Relaxed point defects in K2VTe3O12 (R-3m)

Each is one defect in a periodic cell, named by the atoms that it adds and removes. Nearby atoms may have rearranged, and its site needn't be the most stable one. Unless it was free, the lattice is the bulk crystal's, which may come from another functional.

One interstitial He atom (HeK2O12Te3V, net moment 1 μB), relaxed in r2SCAN with the lattice free:
19
Lattice="-3.5856 2.0701 5.7092 -3.5856 -2.0701 -5.7092 0 -4.1402 5.7092" pbc="T T T"
O -3.652 -4.573 -0.986
O -5.851 -0.765 -0.986
O -1.454 -0.765 -0.986
K -3.652 -2.035 0.398
O -5.838 -3.296 2.431
O -1.467 -3.296 2.431
O -3.652 0.489 2.431
Te -1.86 -5.14 2.907
He -3.652 -2.035 2.907
Te -0.067 -2.035 2.907
O -3.652 -4.558 3.382
O -5.838 -0.773 3.382
O -1.467 -0.773 3.382
K -3.652 -2.035 5.416
V -0.067 -4.105 5.761
O -5.851 -3.304 6.799
O -1.454 -3.304 6.799
O -3.652 0.504 6.799
Te -1.86 -3.07 8.616
